Relaxed point defects in Ga2GeMgP4 (I-4)

Each is one defect in a periodic cell, named by the atoms that it adds and removes. Nearby atoms may have rearranged, and its site needn't be the most stable one. Unless it was free, the lattice is the bulk crystal's, which may come from another functional.

One P vacancy (Ga12Ge6Mg6P23, charge +3), relaxed in r2SCAN:
47
Lattice="2.7599 -8.2797 -5.5482 2.7599 8.2797 -5.5482 8.2797 -2.7599 5.5482" pbc="T T T"
Ga 5.53 -2.734 -8.39
Mg 8.409 -0.1 -8.179
Ga 5.231 2.986 -7.968
P 4.261 -4.088 -6.896
P 6.767 -1.381 -6.914
P 4.135 1.369 -6.833
Ge 5.939 -5.211 -5.844
Ga 8.318 -2.672 -5.597
Ga 2.838 -2.707 -5.531
Ge 5.52 0.018 -5.507
Ge 11.029 -0.029 -5.546
Ga 8.294 2.745 -5.495
Ge 5.509 5.516 -5.514
P 12.363 -4.263 -4.205
P 7.026 -4.143 -4.171
P 4.122 -1.283 -4.162
P 9.615 -1.278 -4.202
P 6.93 1.311 -4.184
P 4.087 4.203 -4.211
Ga 8.35 -5.528 -2.774
Mg 5.513 -2.751 -2.774
Mg 10.998 -2.752 -2.8
Ga 2.717 0.031 -2.831
Ga 8.267 0.004 -2.769
Mg 5.501 2.753 -2.785
Ga 8.249 5.484 -2.819
P 9.559 -9.703 -1.388
P 1.481 -1.36 -1.361
P 6.997 -1.373 -1.353
P 9.578 1.364 -1.379
P 6.939 4.183 -1.362
P 7.005 -6.819 -1.332
P 4.101 -4.155 -1.292
P 9.627 -4.194 -1.326
P 4.044 1.268 -1.291
Ga 10.708 5.138 -0.325
Ge 8.291 -2.786 -0.013
Ga 5.602 -0.043 0.021
Ga 10.963 0.03 0.016
Ge 8.216 2.718 -0.044
P 9.835 -7.074 1.278
P 4.166 -1.433 1.32
P 9.663 -1.449 1.333
P 6.889 -4.081 1.352
P 6.883 1.416 1.361
Mg 8.337 -5.586 2.694
Mg 8.318 -0.016 2.792

One P vacancy (Ga12Ge6Mg6P23, charge -3), loosely relaxed in r2SCAN:
47
Lattice="2.7599 -8.2797 -5.5482 2.7599 8.2797 -5.5482 8.2797 -2.7599 5.5482" pbc="T T T"
Ga 5.488 -2.77 -8.311
P 6.851 -1.316 -7.003
P 4.185 1.403 -6.875
P 4.285 -4.162 -6.836
Ga 8.289 -2.694 -5.61
Ge 5.496 -0.023 -5.571
Ga 2.806 -2.845 -5.526
Ga 2.758 2.754 -5.542
Ge 5.47 -5.72 -5.367
Ga 2.935 -8.107 -5.258
P 6.992 -4.16 -4.277
P 12.433 -4.249 -4.226
P 4.13 -1.353 -4.183
P 9.646 -1.291 -4.23
P 6.938 1.299 -4.23
P 4.096 4.236 -4.208
Mg 5.044 -7.81 -3.14
Ga 3.063 -5.891 -2.845
Ga 8.26 -5.489 -2.819
Mg 5.532 -2.856 -2.762
Mg 11.04 -2.795 -2.781
Ga 8.266 -0.022 -2.798
Mg 5.532 2.773 -2.815
Ga 2.792 -0.03 -2.749
P 6.879 -6.86 -1.453
P 4.132 1.341 -1.39
P 9.576 1.33 -1.367
P 6.982 4.198 -1.378
P 9.625 -9.717 -1.283
P 3.996 -4.197 -1.335
P 9.605 -4.231 -1.311
P 6.977 -1.383 -1.337
P 1.42 -1.319 -1.335
Ge 8.288 -8.245 -0.065
Ga 5.508 -5.486 -0.05
Ge 8.301 -2.782 0.018
Ge 2.768 -2.699 -0.011
Ga 5.494 -0.012 -0.012
Ge 8.268 2.75 0
P 6.861 1.418 1.34
P 9.833 -7.132 1.388
P 6.855 -4.06 1.371
P 9.7 -1.46 1.379
P 4.056 -1.283 1.427
Mg 8.366 -5.577 2.754
Ga 5.499 -2.654 2.778
Mg 8.288 0.008 2.827

One P vacancy (Ga12Ge6Mg6P23, charge +1), loosely relaxed in r2SCAN:
47
Lattice="2.7599 -8.2797 -5.5482 2.7599 8.2797 -5.5482 8.2797 -2.7599 5.5482" pbc="T T T"
Ga 5.543 -2.83 -8.258
Ga 5.294 2.978 -8.059
P 6.855 -1.307 -7.013
P 4.183 1.376 -6.87
P 4.295 -4.185 -6.766
Ga 2.842 -2.753 -5.57
Ga 8.272 -2.728 -5.622
Ge 10.996 -0.033 -5.575
Ge 5.554 -0.007 -5.545
Ge 5.52 5.526 -5.499
Ge 5.489 -5.71 -5.281
P 12.405 -4.32 -4.159
P 6.989 -4.186 -4.236
P 4.14 -1.303 -4.19
P 9.607 -1.314 -4.227
P 6.943 1.318 -4.205
P 4.11 4.194 -4.199
Mg 5.422 -7.998 -3.019
Ga 8.323 -5.468 -2.801
Mg 5.588 -2.759 -2.807
Mg 11.02 -2.763 -2.813
Ga 8.287 0.004 -2.792
Ga 2.831 0.061 -2.783
Mg 5.517 2.746 -2.764
P 9.596 -9.711 -1.361
P 6.982 -6.839 -1.401
P 1.511 -1.337 -1.358
P 9.599 1.352 -1.373
P 6.977 4.184 -1.367
P 9.633 -4.186 -1.328
P 4.115 -4.125 -1.313
P 7.007 -1.345 -1.349
P 4.086 1.362 -1.305
Ga 10.758 5.144 -0.257
Ga 5.553 -5.54 0.008
Ge 8.319 -2.755 -0.013
Ga 5.538 -0.01 -0.033
Ga 11.007 0.017 0.017
Ge 8.228 2.705 -0.028
P 9.754 -7.026 1.28
P 6.879 -4.047 1.329
P 4.142 -1.385 1.351
P 9.705 -1.448 1.361
P 6.872 1.413 1.363
Mg 8.313 -5.532 2.723
Ga 5.492 -2.754 2.736
Mg 8.347 0.033 2.815

One P vacancy (Ga12Ge6Mg6P23, charge -1), relaxed in r2SCAN:
47
Lattice="2.7599 -8.2797 -5.5482 2.7599 8.2797 -5.5482 8.2797 -2.7599 5.5482" pbc="T T T"
Ga 5.449 0.102 -10.783
Ga 5.466 2.409 -8.495
Ga 5.528 -2.789 -8.26
P 6.877 -1.295 -7.009
P 4.131 1.362 -6.852
P 4.346 -4.188 -6.77
Ga 8.323 -2.664 -5.616
Ge 5.507 -0.031 -5.562
Ga 2.853 -2.821 -5.523
Ge 5.593 -5.682 -5.289
P 7.066 -4.123 -4.263
P 4.13 -1.328 -4.152
P 9.655 -1.257 -4.239
P 6.952 1.299 -4.25
P 4.102 4.221 -4.211
P 12.395 -4.298 -4.146
Mg 5.165 -7.915 -3.209
Ga 8.308 -5.47 -2.806
Mg 5.562 -2.833 -2.784
Mg 10.979 -2.796 -2.774
Ga 8.279 -0.003 -2.796
Mg 5.562 2.772 -2.82
Ga 2.814 0.026 -2.705
P 6.892 -6.869 -1.511
P 3.997 -4.284 -1.48
P 9.593 1.347 -1.357
P 4.175 1.379 -1.354
P 6.988 4.198 -1.367
P 9.618 -9.681 -1.291
P 9.624 -4.237 -1.281
P 7.001 -1.384 -1.342
P 1.416 -1.237 -1.241
Ge 8.241 -8.22 -0.084
Ga 5.504 -5.528 -0.09
Ge 2.752 -2.776 -0.051
Ge 8.319 -2.78 0.02
Ga 5.534 -0.023 -0.029
Ga 11.017 0.002 0.032
Ge 8.254 2.734 -0.008
P 9.737 -7.04 1.336
P 6.84 -4.069 1.327
P 4.091 -1.393 1.338
P 9.707 -1.462 1.402
P 6.874 1.414 1.365
Mg 8.325 -5.49 2.798
Ga 5.521 -2.71 2.776
Mg 8.342 0.036 2.851

One P vacancy (Ga12Ge6Mg6P23, charge +2, atomic moments summing to 0.5 μB), relaxed in r2SCAN:
47
Lattice="2.7599 -8.2797 -5.5482 2.7599 8.2797 -5.5482 8.2797 -2.7599 5.5482" pbc="T T T"
Ga 5.534 -2.781 -8.328
Ga 5.247 2.991 -7.997
P 4.269 -4.123 -6.851
P 6.807 -1.358 -6.948
P 4.154 1.367 -6.846
Ga 2.84 -2.734 -5.558
Ga 8.307 -2.699 -5.607
Ge 11.019 -0.029 -5.559
Ge 5.677 -5.475 -5.549
Ge 5.535 0.004 -5.518
Ga 8.297 2.742 -5.514
Ge 5.506 5.52 -5.511
P 12.383 -4.292 -4.182
P 7.022 -4.149 -4.204
P 4.128 -1.3 -4.177
P 9.617 -1.291 -4.215
P 6.935 1.314 -4.19
P 4.094 4.2 -4.208
Mg 5.559 -8.237 -2.781
Ga 8.334 -5.492 -2.789
Mg 5.557 -2.755 -2.79
Mg 11.008 -2.759 -2.808
Ga 2.779 0.04 -2.803
Ga 8.277 0.002 -2.781
Mg 5.517 2.771 -2.779
P 9.579 -9.702 -1.381
P 6.999 -6.821 -1.359
P 1.491 -1.344 -1.36
P 9.582 1.357 -1.375
P 6.963 4.19 -1.364
P 9.63 -4.191 -1.326
P 4.109 -4.138 -1.303
P 7.007 -1.359 -1.348
P 4.101 1.313 -1.337
Ga 10.726 5.142 -0.294
Ge 8.309 -2.77 -0.01
Ga 5.568 -0.025 -0.018
Ga 10.98 0.024 0.016
Ge 8.218 2.713 -0.035
P 9.796 -7.045 1.284
P 6.881 -4.065 1.337
P 9.689 -1.451 1.35
P 4.162 -1.419 1.322
P 6.87 1.416 1.358
Mg 8.319 -5.558 2.711
Ga 5.495 -2.772 2.731
Mg 8.33 0.014 2.793

One P vacancy (Ga12Ge6Mg6P23, charge -2, atomic moments summing to 0.5 μB), loosely relaxed in r2SCAN:
47
Lattice="2.7599 -8.2797 -5.5482 2.7599 8.2797 -5.5482 8.2797 -2.7599 5.5482" pbc="T T T"
Ga 5.552 0.107 -10.809
Ga 5.65 2.381 -8.449
Ga 5.509 -2.781 -8.287
P 6.858 -1.302 -7.008
P 4.156 1.382 -6.86
P 4.317 -4.172 -6.802
Ga 8.305 -2.675 -5.617
Ge 5.495 -0.028 -5.563
Ga 2.824 -2.838 -5.523
Ga 2.75 2.761 -5.528
Ge 5.566 -5.687 -5.344
P 7.037 -4.133 -4.259
P 12.404 -4.278 -4.179
P 4.126 -1.345 -4.166
P 9.646 -1.281 -4.227
P 6.942 1.296 -4.24
P 4.103 4.23 -4.208
Mg 5.079 -7.839 -3.175
Ga 8.288 -5.484 -2.812
Mg 5.547 -2.842 -2.77
Mg 11.007 -2.796 -2.77
Ga 8.27 -0.012 -2.795
Mg 5.555 2.778 -2.821
Ga 2.8 0 -2.734
P 6.889 -6.866 -1.478
P 4 -4.252 -1.413
P 9.583 1.337 -1.361
P 4.164 1.354 -1.386
P 6.988 4.206 -1.374
P 9.621 -9.696 -1.287
P 9.61 -4.237 -1.294
P 6.989 -1.381 -1.337
P 1.425 -1.28 -1.289
Ge 8.261 -8.238 -0.064
Ga 5.505 -5.512 -0.067
Ge 8.309 -2.78 0.02
Ge 2.769 -2.741 -0.029
Ga 5.517 -0.014 -0.016
Ge 8.259 2.743 -0.01
P 6.847 -4.063 1.348
P 9.783 -7.09 1.37
P 9.701 -1.457 1.387
P 4.068 -1.324 1.385
P 6.875 1.418 1.352
Mg 8.344 -5.532 2.779
Ga 5.508 -2.675 2.771
Mg 8.318 0.025 2.839

One Mg vacancy (Ga12Ge6Mg5P24, charge -2), relaxed in r2SCAN:
47
Lattice="2.7599 -8.2797 -5.5482 2.7599 8.2797 -5.5482 8.2797 -2.7599 5.5482" pbc="T T T"
Ga 5.573 -2.819 -8.373
Mg 8.268 -0.025 -8.33
Ga 5.52 2.757 -8.298
P 4.215 -4.112 -6.905
P 6.821 -1.437 -6.888
P 4.213 1.408 -6.862
Ge 5.558 -5.565 -5.606
Ga 8.321 -2.828 -5.63
Ge 11.023 -0.01 -5.55
Ga 2.779 -2.757 -5.548
Ge 5.588 0.034 -5.501
Ga 8.211 2.72 -5.475
Ga 2.823 2.818 -5.48
Ge 5.464 5.494 -5.495
P 4.1 -6.819 -4.205
P 6.927 -4.215 -4.219
P 12.464 -4.234 -4.2
P 4.106 -1.283 -4.197
P 9.604 -1.316 -4.211
P 4.267 4.086 -4.057
P 6.792 1.432 -4.049
Ga 8.262 -5.527 -2.786
Mg 5.518 -2.76 -2.774
Mg 11.053 -2.755 -2.776
Ga 8.245 0.054 -2.817
Ga 2.822 0.062 -2.721
Ga 8.199 5.47 -2.74
P 4.208 1.511 -1.485
P 6.826 4.006 -1.5
P 6.975 -1.324 -1.353
P 9.565 -9.71 -1.35
P 6.944 -6.865 -1.334
P 4.062 -4.162 -1.319
P 9.581 -4.175 -1.343
P 1.466 -1.324 -1.347
P 9.595 1.342 -1.328
Ga 5.47 0.059 -0.064
Ge 8.246 2.811 -0.067
Ge 8.275 -2.742 0.007
Ga 11.034 5.51 0.006
P 4.181 -1.453 1.326
P 6.861 1.463 1.323
P 9.694 -6.975 1.351
P 6.842 -4.054 1.352
P 9.719 -1.453 1.354
Mg 8.273 -5.503 2.781
Mg 8.264 -0.007 2.757

One Mg vacancy (Ga12Ge6Mg5P24, charge -1, atomic moments summing to 0.5 μB), relaxed in r2SCAN:
47
Lattice="2.7599 -8.2797 -5.5482 2.7599 8.2797 -5.5482 8.2797 -2.7599 5.5482" pbc="T T T"
Ga 5.524 -0.004 -11.085
Ga 5.565 -2.825 -8.317
Mg 8.269 -0.021 -8.333
P 4.211 -4.125 -6.892
P 6.832 -1.431 -6.881
P 4.2 1.412 -6.895
Ge 5.564 -5.57 -5.601
Ga 8.309 -2.836 -5.612
Ga 2.771 -2.759 -5.549
Ge 5.525 0.013 -5.537
Ge 11.027 -0.001 -5.547
Ga 2.793 2.772 -5.503
Ga 8.257 2.786 -5.529
Ge 5.496 5.507 -5.517
P 4.108 -6.821 -4.205
P 6.926 -4.222 -4.215
P 12.484 -4.245 -4.198
P 4.089 -1.283 -4.195
P 9.568 -1.285 -4.217
P 6.871 1.387 -4.153
P 4.236 4.089 -4.119
Ga 2.766 -5.519 -2.769
Ga 8.267 -5.52 -2.782
Mg 11.034 -2.761 -2.788
Mg 5.528 -2.747 -2.793
Ga 8.247 0.042 -2.722
Ga 2.819 0.061 -2.709
Ga 8.207 5.472 -2.725
P 4.211 1.499 -1.476
P 6.833 4.01 -1.487
P 9.565 -9.711 -1.336
P 6.95 -6.865 -1.341
P 9.58 -4.172 -1.34
P 4.067 -4.149 -1.348
P 1.463 -1.329 -1.342
P 6.952 -1.331 -1.325
P 9.602 1.362 -1.313
Ge 8.282 -2.743 0.012
Ga 5.463 0.063 -0.036
Ge 8.24 2.81 -0.046
P 4.182 -1.46 1.341
P 6.86 1.465 1.336
P 9.692 -6.972 1.353
P 6.849 -4.043 1.36
P 9.714 -1.459 1.364
Mg 8.279 -5.501 2.777
Mg 8.259 -0.01 2.763

One Ga vacancy (Ga11Ge6Mg6P24, charge -3), relaxed in r2SCAN:
47
Lattice="2.7599 -8.2797 -5.5482 2.7599 8.2797 -5.5482 8.2797 -2.7599 5.5482" pbc="T T T"
Ga 5.432 -2.765 -8.392
P 6.839 -1.43 -6.965
P 4.233 -4.128 -6.884
P 4.226 1.417 -6.945
Ga 2.765 -2.782 -5.551
Ga 8.312 -2.739 -5.581
Ge 5.545 -0.01 -5.608
Ge 5.496 -5.543 -5.464
P 4.02 -6.841 -4.317
P 12.52 -4.212 -4.323
P 6.986 -4.178 -4.216
P 4.126 -1.292 -4.229
P 9.642 -1.274 -4.226
P 6.942 1.294 -4.204
P 4.109 4.202 -4.225
Mg 5.455 -8.207 -2.88
Mg 11.11 -2.809 -2.89
Ga 2.837 -5.514 -2.844
Ga 8.281 -5.517 -2.77
Mg 5.519 -2.775 -2.784
Ga 8.285 -0.025 -2.771
Mg 5.513 2.757 -2.777
Ga 2.756 -0.088 -2.707
P 6.923 -6.838 -1.358
P 9.617 -4.148 -1.359
P 4.085 -4.186 -1.324
P 6.959 -1.357 -1.325
P 9.57 1.334 -1.337
P 4.071 1.355 -1.326
P 6.985 4.149 -1.348
P 9.615 -9.75 -1.2
P 1.43 -1.284 -1.24
Ge 8.307 -8.267 -0.09
Ge 2.738 -2.733 -0.078
Ga 5.535 -5.495 0.014
Ge 8.287 -2.772 0.027
Ga 5.476 -0.022 0.04
Ga 11.041 -0.024 -0.006
Ge 8.29 2.756 0.086
P 9.662 -6.942 1.361
P 6.858 -4.045 1.405
P 4.146 -1.49 1.364
P 9.713 -1.477 1.387
P 6.846 1.397 1.376
Mg 8.331 -5.46 2.867
Ga 5.542 -2.66 2.855
Mg 8.228 -0.079 2.872

One Ga vacancy (Ga11Ge6Mg6P24, charge -2, atomic moments summing to 0.5 μB), relaxed in r2SCAN:
47
Lattice="2.7599 -8.2797 -5.5482 2.7599 8.2797 -5.5482 8.2797 -2.7599 5.5482" pbc="T T T"
Ga 5.443 -2.74 -8.38
P 4.238 -4.106 -6.883
P 6.839 -1.417 -6.945
P 4.216 1.406 -6.935
Ga 2.768 -2.771 -5.552
Ga 8.315 -2.737 -5.578
Ge 5.54 -0.005 -5.593
Ge 5.502 -5.52 -5.462
Ga 2.766 2.734 -5.547
P 4.002 -6.85 -4.366
P 12.566 -4.202 -4.368
P 6.99 -4.175 -4.209
P 4.126 -1.3 -4.214
P 9.644 -1.283 -4.211
P 6.943 1.29 -4.198
P 4.101 4.194 -4.198
Mg 5.433 -8.19 -2.871
Mg 11.132 -2.819 -2.9
Ga 2.829 -5.55 -2.825
Ga 8.285 -5.514 -2.766
Mg 5.526 -2.777 -2.777
Ga 8.282 -0.03 -2.764
Mg 5.521 2.748 -2.766
Ga 2.779 -0.036 -2.722
Mg 11.006 2.775 -2.719
P 6.918 -6.833 -1.36
P 9.625 -4.149 -1.363
P 4.075 -4.188 -1.334
P 1.473 -1.385 -1.33
P 6.957 -1.357 -1.321
P 9.558 1.316 -1.317
P 4.071 1.363 -1.307
P 6.985 4.151 -1.344
P 9.588 -9.701 -1.249
Ge 8.285 -8.253 -0.049
Ga 5.525 -5.501 0.018
Ge 2.757 -2.771 -0.018
Ge 8.291 -2.77 0.015
Ga 5.485 -0.019 0.043
Ge 8.293 2.76 0.082
P 9.688 -6.947 1.372
P 6.842 -4.036 1.385
P 4.136 -1.467 1.379
P 9.709 -1.474 1.381
P 6.849 1.405 1.382
Ga 5.525 -2.672 2.844
Mg 8.26 -0.05 2.855

One Ge vacancy (Ga12Ge5Mg6P24, charge -4), relaxed in r2SCAN:
47
Lattice="2.7599 -8.2797 -5.5482 2.7599 8.2797 -5.5482 8.2797 -2.7599 5.5482" pbc="T T T"
Ga 5.5 -0.014 -11.018
Ga 5.679 -2.771 -8.255
Mg 8.182 -0.082 -8.228
Ga 5.396 2.778 -8.25
P 4.209 -4.109 -6.9
P 6.758 -1.409 -6.773
P 4.328 1.384 -6.794
Ga 8.241 -2.729 -5.651
Ga 2.85 2.707 -5.669
Ge 5.5 -5.543 -5.552
Ga 2.803 -2.69 -5.48
Ge 10.997 -0.01 -5.529
Ge 5.526 5.497 -5.549
Ga 8.223 2.725 -5.448
P 4.12 -1.211 -4.319
P 6.907 1.214 -4.329
P 6.929 -4.225 -4.211
P 9.618 -1.353 -4.19
P 4.121 4.166 -4.22
P 4.069 -6.804 -4.145
P 12.472 -4.247 -4.109
Mg 5.436 -2.681 -2.891
Ga 8.278 0.127 -2.864
Mg 5.611 2.665 -2.872
Ga 8.255 -5.513 -2.766
Ga 2.764 -0.115 -2.843
Ga 8.269 5.506 -2.766
Mg 11.132 -2.655 -2.69
P 6.947 -6.869 -1.351
P 4.108 -4.148 -1.356
P 9.589 -4.142 -1.377
P 6.981 -1.311 -1.428
P 4.05 1.328 -1.385
P 9.586 -9.7 -1.323
P 1.413 -1.339 -1.302
P 9.617 1.348 -1.316
P 6.968 4.134 -1.339
Ge 8.289 -2.705 -0.039
Ga 5.525 -0.006 -0.048
Ge 8.327 2.772 0
P 9.691 -6.955 1.289
P 6.885 -4.02 1.322
P 9.715 -1.433 1.328
P 6.86 1.466 1.336
P 4.173 -1.425 1.357
Mg 8.279 -5.52 2.756
Mg 8.286 -0.008 2.766

One Ge vacancy (Ga12Ge5Mg6P24, charge -3, atomic moments summing to 0.5 μB), loosely relaxed in r2SCAN:
47
Lattice="2.7599 -8.2797 -5.5482 2.7599 8.2797 -5.5482 8.2797 -2.7599 5.5482" pbc="T T T"
Ga 5.509 -0.012 -11.041
Ga 5.593 -2.781 -8.269
Mg 8.243 0.017 -8.298
Ga 5.413 2.803 -8.266
P 4.189 -4.105 -6.888
P 6.884 -1.442 -6.879
P 4.297 1.419 -6.825
Ge 5.509 -5.533 -5.567
Ga 8.264 -2.764 -5.554
Ga 2.829 2.713 -5.621
Ga 2.781 -2.69 -5.469
Ge 11.01 -0.016 -5.538
Ge 5.524 5.497 -5.546
Ga 8.237 2.717 -5.446
P 6.917 1.145 -4.373
P 4.127 -1.215 -4.337
P 4.061 -6.78 -4.174
P 6.914 -4.227 -4.186
P 9.63 -1.337 -4.176
P 4.133 4.174 -4.185
P 12.456 -4.227 -4.13
Mg 5.417 -2.677 -2.874
Mg 5.611 2.613 -2.891
Ga 8.268 -5.503 -2.755
Ga 2.774 -0.116 -2.842
Ga 8.278 0.119 -2.828
Ga 8.263 5.504 -2.765
Mg 11.116 -2.673 -2.686
P 9.585 -4.138 -1.364
P 6.97 -1.317 -1.413
P 4.053 1.322 -1.383
P 6.94 4.126 -1.358
P 9.586 -9.708 -1.33
P 6.964 -6.852 -1.337
P 4.108 -4.155 -1.34
P 1.424 -1.346 -1.309
P 9.618 1.359 -1.305
Ge 8.281 -2.709 -0.031
Ga 5.528 0.002 -0.038
Ge 8.308 2.771 0.002
P 9.677 -6.956 1.294
P 6.876 -4.025 1.333
P 9.706 -1.44 1.344
P 6.855 1.477 1.345
P 4.178 -1.434 1.352
Mg 8.277 -5.518 2.762
Mg 8.277 -0.005 2.765

One interstitial P atom (Ga12Ge6Mg6P25, charge +1), loosely relaxed in r2SCAN:
49
Lattice="2.7599 -8.2797 -5.5482 2.7599 8.2797 -5.5482 8.2797 -2.7599 5.5482" pbc="T T T"
Mg 8.291 -0.138 -8.305
Ga 5.5 2.651 -8.324
Ga 5.489 -2.817 -7.386
P 4.229 1.231 -6.97
P 6.949 -1.348 -6.608
P 4.121 -4.306 -6.436
Ge 11.05 -0.046 -5.568
Ga 8.268 2.744 -5.544
Ga 8.337 -2.824 -5.4
Ge 5.497 0.036 -5.428
Ge 5.561 -5.697 -5.309
Ga 2.671 -2.784 -5.315
P 12.32 -4.141 -4.684
P 3.999 4.22 -4.571
P 4.061 -7.019 -4.123
P 6.965 -4.278 -4.09
P 9.697 -1.356 -4.141
P 4.114 -1.307 -4.114
P 6.887 1.38 -4.137
P 2.107 5.066 -3.946
Mg 5.318 2.88 -2.863
Mg 11.075 -2.965 -2.818
Ga 8.241 -0.038 -2.839
Ga 2.778 0.078 -2.815
Mg 10.978 2.757 -2.79
Ga 8.293 -5.606 -2.714
Mg 5.52 -2.808 -2.743
P 9.63 -9.555 -1.518
P 1.467 -1.306 -1.488
P 6.809 4.308 -1.523
P 4.045 -4.253 -1.384
P 6.985 -1.376 -1.372
P 9.496 1.329 -1.448
P 6.936 -6.931 -1.323
P 9.618 -4.278 -1.289
P 4.056 1.384 -1.337
Ga 10.989 -0.148 -0.252
Ge 8.05 2.783 -0.292
Ge 2.798 -2.699 -0.165
Ga 5.545 0.01 -0.067
Ge 8.297 -2.78 -0.024
P 4.172 -1.429 1.238
P 6.855 -4.062 1.313
P 9.711 -1.438 1.278
P 6.854 1.483 1.275
P 9.617 -7.069 1.448
Mg 8.484 0.233 2.639
Ga 5.527 -2.691 2.685
Ga 8.316 -2.654 5.316

One interstitial P atom (Ga12Ge6Mg6P25, charge +3), relaxed in r2SCAN:
49
Lattice="2.7599 -8.2797 -5.5482 2.7599 8.2797 -5.5482 8.2797 -2.7599 5.5482" pbc="T T T"
Ga 5.518 -2.735 -8.311
Mg 8.252 -0.023 -8.32
P 4.246 -4.068 -6.86
P 6.815 -1.42 -6.875
P 4.261 1.405 -6.931
Ga 8.283 -2.73 -5.569
Ge 5.509 -0.014 -5.567
Ga 8.259 2.728 -5.598
Ga 2.785 -8.232 -5.524
Ge 5.517 -5.492 -5.524
Ga 2.77 -2.797 -5.506
Ga 2.992 2.782 -5.547
P 6.894 1.324 -4.252
P 4.14 -6.815 -4.198
P 6.999 -4.216 -4.203
P 12.495 -4.127 -4.15
P 4.067 -1.266 -4.195
P 9.657 -1.335 -4.234
P 4.144 4.266 -4.166
Ga 8.271 0.001 -2.975
Ga 2.797 -5.518 -2.797
Mg 5.497 -2.77 -2.828
Mg 5.548 2.768 -2.78
Ga 8.207 -5.516 -2.69
Mg 11.013 -2.739 -2.735
Ga 2.766 -0.047 -2.691
P 4.082 -4.165 -1.362
P 4.02 1.413 -1.387
P 6.953 4.239 -1.382
P 9.584 -9.726 -1.341
P 6.963 -6.92 -1.345
P 9.632 -4.252 -1.345
P 1.414 -1.356 -1.315
P 7.028 -1.322 -1.291
P 9.516 1.314 -1.274
Ge 8.304 -8.296 -0.01
Ge 8.252 -3 0.016
Ge 2.779 -2.765 -0.018
Ga 5.296 -0.004 -0.032
Ge 8.306 2.999 0.007
P 8.274 -0.004 0.06
P 9.64 -1.435 1.221
P 6.909 1.435 1.209
P 9.703 -7.005 1.351
P 6.807 -4.176 1.382
P 4.146 -1.473 1.356
Ga 5.536 -2.748 2.748
Mg 8.329 -5.549 2.753
Mg 8.295 0.012 2.938

One interstitial P atom (Ga12Ge6Mg6P25, charge -1), loosely relaxed in r2SCAN:
49
Lattice="2.7599 -8.2797 -5.5482 2.7599 8.2797 -5.5482 8.2797 -2.7599 5.5482" pbc="T T T"
P 6.135 0.931 -9.367
Ga 5.528 -2.657 -8.343
Ga 5.234 2.707 -8.165
P 4.305 -4.074 -6.943
P 6.875 -1.37 -6.873
P 4.046 1.382 -6.668
Ge 5.887 -5.322 -5.722
Ga 8.465 -2.614 -5.602
Ga 2.862 -2.785 -5.527
Ge 5.531 -0.016 -5.493
Ge 5.442 5.507 -5.529
P 12.354 -4.276 -4.265
P 7.253 -4.044 -4.29
P 9.747 -1.238 -4.197
P 6.98 1.289 -4.199
P 4.046 4.235 -4.154
P 4.156 -1.362 -4.138
P 4.955 -5.848 -3.787
Mg 5.47 -3.074 -2.876
Mg 5.485 -8.196 -2.82
Ga 8.323 -5.534 -2.827
Mg 11.085 -2.763 -2.772
Ga 8.271 -0.071 -2.779
Ga 2.743 -0.046 -2.785
Mg 10.995 2.724 -2.795
Mg 5.561 2.78 -2.845
P 4.156 1.295 -1.462
P 9.526 -9.646 -1.423
P 6.989 -6.85 -1.381
P 6.938 -1.495 -1.435
P 1.403 -1.362 -1.363
P 6.998 4.203 -1.409
P 3.941 -4.226 -1.299
P 9.659 -4.239 -1.348
P 9.553 1.286 -1.332
Ga 5.518 -0.097 -0.083
Ga 10.834 5.437 -0.148
Ge 8.329 -8.191 -0.009
Ga 5.503 -5.535 -0.042
Ge 8.292 -2.834 -0.043
Ge 8.207 2.697 -0.036
Ga 10.926 -0.007 0.145
P 6.838 -4.086 1.31
P 4.098 -1.422 1.309
P 6.834 1.354 1.289
P 9.743 -6.938 1.35
P 9.611 -1.522 1.404
Ga 5.491 -2.722 2.68
Mg 8.301 0.027 2.795

One interstitial P atom (Ga12Ge6Mg6P25, charge -3), loosely relaxed in r2SCAN:
49
Lattice="2.7599 -8.2797 -5.5482 2.7599 8.2797 -5.5482 8.2797 -2.7599 5.5482" pbc="T T T"
Ga 5.485 -2.7 -8.362
Mg 8.226 0.009 -8.33
Ga 5.407 2.76 -8.275
P 4.161 -4.092 -6.97
P 6.873 -1.499 -6.896
P 4.233 1.351 -6.749
Ga 8.308 -2.909 -5.672
Ge 5.507 -5.442 -5.582
Ge 5.585 -0.109 -5.557
Ge 11.026 -0.027 -5.568
Ga 2.828 -8.167 -5.482
Ga 8.196 2.698 -5.452
Ge 5.475 5.472 -5.495
Ga 2.7 2.649 -5.349
P 9.617 -1.495 -4.378
P 4.125 -6.695 -4.176
P 6.89 -4.154 -4.206
P 4.108 -1.386 -4.202
P 12.533 -3.945 -4.081
P 6.931 1.171 -4.118
P 4.083 4.175 -4.136
Ga 8.299 -0.296 -2.884
Ga 8.204 5.565 -2.753
Ga 8.124 -5.566 -2.747
Mg 5.474 -2.799 -2.706
Mg 10.977 -2.654 -2.677
Ga 2.766 -0.11 -2.741
Mg 5.552 2.7 -2.734
Mg 10.885 2.787 -2.624
P 10.067 0.622 -1.793
P 9.639 -9.648 -1.38
P 9.517 -4.214 -1.37
P 4.013 1.342 -1.355
P 7.025 4.111 -1.371
P 6.861 -6.883 -1.267
P 4.014 -4.227 -1.286
P 1.448 -1.369 -1.287
P 6.912 -1.365 -1.288
Ge 9.103 3.305 -0.562
Ga 10.995 -5.559 -0.027
Ge 8.217 -2.843 0.006
P 8.709 1.16 0.039
Ga 5.45 0.043 0.083
P 4.103 -1.459 1.336
P 9.618 -6.923 1.371
P 6.774 -4.076 1.372
P 9.631 -1.636 1.447
P 6.655 1.514 1.374
Mg 8.22 0.083 2.577
